Relaxed structures from a DFT study of HfCl4 adsorbed on bare monoclinic HfO2(001)

They can include metastable forms and reference structures, such as a clean host or a free molecule. Learned potentials proposed many of the starting structures, and made any amorphous part.

A slab (Cl4Hf33O64), relaxed in r2SCAN+rVV10 with the first 24 atoms held:
101
Lattice="10.179 0 0 0 10.3684 0 0 0 31" pbc="T T F"
O 4.043 3.686 5
O 9.132 3.686 5
O 4.043 8.87 5
O 9.132 8.87 5
O 1.29 1.035 5.263
O 6.38 1.035 5.263
O 1.29 6.219 5.263
O 6.38 6.219 5.263
Hf 2.806 4.949 5.895
Hf 7.896 4.949 5.895
Hf 2.806 10.133 5.895
Hf 7.896 10.133 5.895
Hf 0.106 2.399 6.099
Hf 5.196 2.399 6.099
Hf 0.106 7.583 6.099
Hf 5.196 7.583 6.099
O 1.55 3.67 6.667
O 6.64 3.67 6.667
O 1.55 8.854 6.667
O 6.64 8.854 6.667
O 3.633 1.3 6.998
O 8.723 1.3 6.998
O 3.633 6.484 6.998
O 8.723 6.484 6.998
O 3.926 3.967 7.581
O 9.02 3.959 7.597
O 3.923 9.144 7.59
O 9.016 9.158 7.592
O 0.875 1.6 7.979
O 5.96 1.598 7.975
O 0.873 6.778 7.998
O 5.964 6.787 7.993
Hf 2.468 2.811 8.47
Hf 7.563 2.791 8.47
Hf 2.455 8.009 8.477
Hf 7.555 7.998 8.467
Hf 4.754 0.227 8.808
Hf 9.82 0.257 8.814
Hf 4.753 5.412 8.812
Hf 9.84 5.405 8.829
O 1.215 4.143 9.341
O 6.354 4.196 9.269
O 6.311 9.334 9.305
O 1.212 9.374 9.305
O 3.21 1.31 9.715
O 8.25 1.268 9.681
O 3.192 6.492 9.716
O 8.27 6.49 9.741
O 3.611 3.866 10.15
O 8.729 3.854 10.221
O 3.546 9.026 10.201
O 8.657 9.026 10.199
O 5.583 0.998 10.605
O 0.496 1.09 10.64
O 5.51 6.145 10.696
O 0.43 6.178 10.665
Hf 7.157 4.947 11.094
Hf 2.089 5.001 11.119
Hf 2.03 10.147 11.104
Hf 7.145 10.154 11.103
Hf 4.404 2.422 11.412
Hf 4.239 7.516 11.491
Hf 9.358 7.538 11.465
Hf 9.583 2.505 11.555
O 6.093 3.469 11.857
O 0.708 8.839 11.935
O 5.778 8.856 11.959
O 0.965 3.7 12.153
O 2.893 1.299 12.321
O 8.08 1.282 12.292
O 2.637 6.536 12.301
O 7.812 6.455 12.384
O 3.497 3.863 12.805
O 3.086 9.086 12.868
O 8.165 9.098 12.898
O 8.372 3.95 12.96
O 5.333 1.471 13.218
O 0.278 1.594 13.335
O 5.032 6.721 13.342
O 10.155 6.72 13.312
Hf 6.919 2.605 13.72
Hf 2.004 2.623 13.801
Hf 1.52 7.963 13.763
Hf 6.512 8.039 13.784
Hf 4.099 0.127 13.953
Hf 9.198 0.195 13.953
Hf 8.756 5.641 14.165
Hf 4.266 5.121 14.312
O 5.898 4.081 14.581
O 0.45 9.36 14.65
O 5.446 9.324 14.789
O 2.866 1.24 14.938
O 7.921 1.327 14.908
O 2.525 6.725 15
O 7.443 6.767 14.975
O 2.628 4.053 15.159
Cl 10.045 3.794 15.508
Hf 1.888 5.418 16.388
Cl 9.999 6.786 16.404
Cl 4.423 5.69 16.816
Cl 1.72 4.848 18.661

A slab (Cl4Hf33O64), relaxed in r2SCAN+rVV10 with the first 24 atoms held:
101
Lattice="10.179 0 0 0 10.3684 0 0 0 31" pbc="T T F"
O 4.043 3.686 5
O 9.132 3.686 5
O 4.043 8.87 5
O 9.132 8.87 5
O 1.29 1.035 5.263
O 6.38 1.035 5.263
O 1.29 6.219 5.263
O 6.38 6.219 5.263
Hf 2.806 4.949 5.895
Hf 7.896 4.949 5.895
Hf 2.806 10.133 5.895
Hf 7.896 10.133 5.895
Hf 0.106 2.399 6.099
Hf 5.196 2.399 6.099
Hf 0.106 7.583 6.099
Hf 5.196 7.583 6.099
O 1.55 3.67 6.667
O 6.64 3.67 6.667
O 1.55 8.854 6.667
O 6.64 8.854 6.667
O 3.633 1.3 6.998
O 8.723 1.3 6.998
O 3.633 6.484 6.998
O 8.723 6.484 6.998
O 3.926 3.973 7.591
O 9.013 3.96 7.59
O 3.93 9.143 7.597
O 9.015 9.151 7.581
O 0.875 1.603 7.993
O 5.963 1.594 7.998
O 0.871 6.782 7.975
O 5.964 6.784 7.979
Hf 2.466 2.814 8.467
Hf 7.545 2.825 8.477
Hf 2.474 7.975 8.47
Hf 7.557 7.996 8.471
Hf 4.751 0.221 8.829
Hf 9.842 0.228 8.812
Hf 4.73 5.441 8.814
Hf 9.844 5.411 8.809
O 1.222 4.149 9.305
O 6.302 4.191 9.305
O 6.304 9.328 9.341
O 1.265 9.379 9.269
O 3.181 1.306 9.741
O 8.282 1.309 9.716
O 3.16 6.451 9.68
O 8.3 6.494 9.715
O 3.568 3.842 10.198
O 8.636 3.843 10.2
O 3.64 9.038 10.221
O 8.701 9.05 10.151
O 0.494 6.183 10.605
O 5.587 6.276 10.639
O 0.421 0.961 10.696
O 5.52 0.994 10.664
Hf 2.057 4.97 11.102
Hf 7.121 4.964 11.103
Hf 2.069 10.131 11.093
Hf 7.179 10.187 11.118
Hf 9.495 7.607 11.412
Hf 9.329 2.332 11.491
Hf 4.269 2.354 11.465
Hf 4.497 7.691 11.556
O 5.797 3.658 11.935
O 1.006 8.653 11.857
O 0.689 3.672 11.959
O 6.058 8.885 12.154
O 7.725 1.354 12.3
O 2.993 6.467 12.291
O 7.984 6.484 12.322
O 2.724 1.27 12.384
O 8.591 9.047 12.807
O 3.076 3.914 12.897
O 8.176 3.903 12.868
O 3.286 9.134 12.961
O 0.246 6.655 13.217
O 5.066 1.537 13.312
O 10.122 1.537 13.342
O 5.371 6.779 13.335
Hf 1.834 7.787 13.719
Hf 6.61 2.779 13.762
Hf 1.423 2.855 13.783
Hf 7.097 7.809 13.803
Hf 9.19 5.311 13.952
Hf 4.111 5.379 13.951
Hf 3.667 0.457 14.165
Hf 9.364 10.303 14.314
O 0.816 9.265 14.582
O 5.54 4.176 14.651
O 0.357 4.14 14.789
O 7.958 6.426 14.939
O 2.835 6.511 14.908
O 7.612 1.544 15.002
O 2.353 1.582 14.975
O 7.724 9.238 15.161
Cl 4.963 8.977 15.507
Hf 6.98 0.236 16.387
Cl 4.907 1.598 16.404
Cl 9.516 0.509 16.815
Cl 6.814 10.038 18.66

A slab (Cl4Hf33O64), relaxed in r2SCAN+rVV10 with the first 24 atoms held:
101
Lattice="10.179 0 0 0 10.3684 0 0 0 31" pbc="T T F"
O 4.043 3.686 5
O 9.132 3.686 5
O 4.043 8.87 5
O 9.132 8.87 5
O 1.29 1.035 5.263
O 6.38 1.035 5.263
O 1.29 6.219 5.263
O 6.38 6.219 5.263
Hf 2.806 4.949 5.895
Hf 7.896 4.949 5.895
Hf 2.806 10.133 5.895
Hf 7.896 10.133 5.895
Hf 0.106 2.399 6.099
Hf 5.196 2.399 6.099
Hf 0.106 7.583 6.099
Hf 5.196 7.583 6.099
O 1.55 3.67 6.667
O 6.64 3.67 6.667
O 1.55 8.854 6.667
O 6.64 8.854 6.667
O 3.633 1.3 6.998
O 8.723 1.3 6.998
O 3.633 6.484 6.998
O 8.723 6.484 6.998
O 3.932 3.969 7.574
O 9.024 3.966 7.563
O 3.923 9.151 7.594
O 9.015 9.154 7.596
O 0.871 1.595 7.991
O 5.959 1.594 7.98
O 0.872 6.781 7.998
O 5.961 6.787 7.999
Hf 2.485 2.792 8.455
Hf 7.575 2.789 8.452
Hf 2.462 7.999 8.472
Hf 7.558 7.997 8.478
Hf 4.755 0.229 8.821
Hf 9.836 0.234 8.829
Hf 4.75 5.412 8.819
Hf 9.827 5.407 8.81
O 1.227 4.16 9.283
O 6.337 4.182 9.264
O 1.221 9.346 9.31
O 6.309 9.333 9.308
O 3.203 1.293 9.71
O 8.264 1.262 9.687
O 3.169 6.489 9.743
O 8.257 6.467 9.75
O 3.615 3.849 10.133
O 8.725 3.83 10.112
O 3.556 9.011 10.205
O 8.652 8.986 10.204
O 5.591 1.012 10.631
O 0.484 1.013 10.673
O 0.411 6.152 10.689
O 5.498 6.157 10.698
Hf 2.072 4.966 11.046
Hf 7.178 4.939 11.066
Hf 2.03 10.114 11.114
Hf 7.166 10.148 11.095
Hf 4.421 2.433 11.436
Hf 9.547 2.511 11.492
Hf 4.27 7.541 11.506
Hf 9.314 7.485 11.535
O 6.065 3.533 11.888
O 1.024 3.588 12.005
O 0.668 8.812 11.95
O 5.737 8.909 11.961
O 2.914 1.265 12.303
O 8.065 1.285 12.287
O 2.688 6.42 12.399
O 7.672 6.469 12.394
O 8.496 3.918 12.721
O 3.47 3.873 12.8
O 3.023 9.068 12.896
O 8.127 9.139 12.865
O 5.277 1.625 13.318
O 0.213 1.676 13.402
O 10.031 6.726 13.39
O 5.017 6.794 13.394
Hf 6.997 2.671 13.68
Hf 1.975 2.609 13.752
Hf 1.33 8.024 13.801
Hf 6.493 8.127 13.822
Hf 4.066 0.175 13.94
Hf 9.136 0.238 13.963
Hf 3.628 5.497 14.063
Hf 8.381 5.563 14.223
O 6.813 4.375 14.615
O 0.329 9.384 14.735
O 5.42 9.416 14.802
O 2.83 1.27 14.937
O 7.898 1.362 14.917
O 2.132 4.206 14.96
O 2.333 6.754 15.02
O 7.618 7.125 15.051
Cl 9.642 4.612 16.177
Cl 4.444 5.414 16.462
Hf 1.861 5.383 16.644
Cl 1.069 7.283 17.766
Cl 2.102 3.827 18.357
